Relaxed structures from a DFT study of the aqueous cleavage of the Si-Si bond of Si(SiH3)2(OH)-SiH3 (a cluster model of silicon) by water; 4 further explicit waters

They can include metastable forms and fragments. Learned potentials proposed many of the starting structures.

The reactants' complex (20 H, 6 O and 4 Si atoms, singlet), relaxed in B3LYP-D4 in a continuum of water:
30
pbc="F F F"
O 0.532 -0.56 1
Si 0.649 -1.578 -0.323
Si 0.757 -3.782 0.487
Si 2.575 -1.099 -1.588
Si -1.227 -1.394 -1.737
O -2.349 2.076 -0.514
O 0.17 2.461 -1.537
O 1.501 1.873 0.795
O -1.784 0.651 1.777
O -0.353 2.866 2.629
H 0.954 0.354 0.926
H 0.841 -4.729 -0.657
H -0.454 -4.113 1.284
H 1.952 -3.975 1.352
H 2.503 0.268 -2.173
H 3.807 -1.189 -0.759
H 2.68 -2.079 -2.702
H -2.492 -1.442 -0.957
H -1.222 -2.536 -2.692
H -1.208 -0.133 -2.526
H -2.726 2.923 -0.23
H -2.218 1.563 0.319
H 0.322 1.753 -2.182
H -0.756 2.319 -1.217
H 0.94 2.314 1.476
H 1.089 2.131 -0.067
H -1.02 0.066 1.545
H -2.43 0.091 2.232
H -0.087 2.807 3.559
H -0.945 2.093 2.481

The products' complex (20 H, 6 O and 4 Si atoms, singlet), relaxed in B3LYP-D4 in a continuum of water:
30
pbc="F F F"
O -0.294 1.478 -1.421
Si -0.441 0.791 0.089
Si 0.357 2.243 1.759
Si -2.725 0.217 0.272
Si -0.21 -2.114 2.957
O 3.158 0.041 -0.446
O -0.251 -2.44 -1.546
O 2.252 2.164 -1.931
O -1.011 -0.462 -3.304
O 0.525 -0.559 0.195
H 3.633 0.294 0.36
H 0.176 1.639 3.106
H 1.803 2.533 1.562
H -0.391 3.528 1.719
H -3.248 0.554 1.622
H -2.918 -1.24 0.047
H -3.528 0.961 -0.737
H -0.556 -2.834 4.211
H -0.239 -3.075 1.83
H 1.142 -1.525 3.101
H 2.268 -0.251 -0.138
H 2.51 2.046 -2.858
H -1.025 -2.924 -1.22
H -0.602 -1.828 -2.24
H 2.696 1.428 -1.44
H 0.622 1.783 -1.68
H -1.959 -0.386 -3.49
H -0.802 0.31 -2.729
H -1.209 -1.042 2.739
H 0.266 -1.329 -0.388

An intermediate (20 H, 6 O and 4 Si atoms, singlet), relaxed in B3LYP-D4 in a continuum of water:
30
pbc="F F F"
O 0.51 -0.678 0.912
Si 0.748 0.846 0.111
Si 2.736 1.325 1.577
Si 2.142 1.046 -1.783
Si -0.296 2.812 0.896
O -0.665 -1.918 -2.336
O -3.005 -0.206 0.446
O -0.71 0.327 -0.89
O -0.42 -2.878 0.021
O -2.793 -2.829 0.955
H 1.117 -0.856 1.643
H 3.311 2.685 1.325
H 2.501 1.295 3.063
H 3.905 0.396 1.398
H 3.212 2.068 -1.597
H 1.445 1.371 -3.063
H 2.837 -0.257 -2.009
H -1.425 3.323 0.061
H -0.866 2.558 2.253
H 0.675 3.933 1.047
H 0.138 -1.957 -2.879
H -0.656 -1.017 -1.9
H -2.995 0.343 1.244
H -2.152 0.004 -0.026
H -2.968 -1.858 0.796
H -0.965 1.031 -1.505
H -0.032 -2.006 0.414
H -0.504 -2.655 -0.977
H -1.384 -2.94 0.388
H -3.443 -3.306 0.415

An intermediate (20 H, 6 O and 4 Si atoms, singlet), relaxed in B3LYP-D4 in a continuum of water:
30
pbc="F F F"
O -0.187 1.93 -0.063
Si -0.805 0.462 -0.89
Si -0.613 1.365 -3.066
Si -2.936 0.597 0.129
Si -1.338 -1.773 -1.78
O 2.276 0.656 1.714
O 2.86 -1.989 2.326
O 1.235 -2.746 0.293
O 0.175 2.058 2.61
O 0.635 -0.294 -0.085
H -0.687 2.718 -0.324
H 0.755 1.08 -3.592
H -0.788 2.846 -3.141
H -1.576 0.757 -4.026
H -3.987 -0.151 -0.619
H -2.855 -0.027 1.484
H -3.445 1.985 0.34
H -1.797 -2.784 -0.772
H -0.267 -2.478 -2.56
H -2.487 -1.639 -2.729
H 3 1.23 1.42
H 1.644 1.238 2.214
H 2.55 -2.228 3.213
H 2.686 -1.023 2.24
H 1.763 -3.143 -0.417
H 1.864 -2.596 1.048
H -0.047 2.08 1.64
H 0.274 2.985 2.873
H 0.826 -1.299 -0.02
H 1.271 0.183 0.542

An intermediate (20 H, 6 O and 4 Si atoms, singlet), relaxed in B3LYP-D4 in a continuum of water:
30
pbc="F F F"
O 0.373 -1.351 -0.011
Si 1.47 -0.118 0.24
Si 2.443 0.526 -1.81
Si 3.008 -0.852 1.854
Si -0.943 -0.875 -2.878
O -1.661 -1.343 1.624
O -0.664 0.402 3.232
O -1.435 1.924 -0.629
O -3.293 0.179 0.411
O 0.689 1.188 0.931
H -0.071 -1.309 -0.962
H 2.873 -0.659 -2.598
H 1.522 1.351 -2.635
H 3.652 1.349 -1.525
H 2.303 -1.262 3.099
H 3.972 0.229 2.191
H 3.771 -2.018 1.334
H -2.26 -1.507 -3.307
H -0.203 -0.977 -4.202
H -1.376 0.588 -3.018
H -1.312 -0.73 2.368
H -0.874 -1.437 0.982
H -0.035 0.062 3.888
H -1.665 2.857 -0.761
H -2.366 -0.775 1.116
H -1.316 1.553 -1.527
H -3.743 -0.243 -0.338
H -2.699 0.863 0.012
H -0.049 1.574 0.392
H -0.11 0.813 2.526
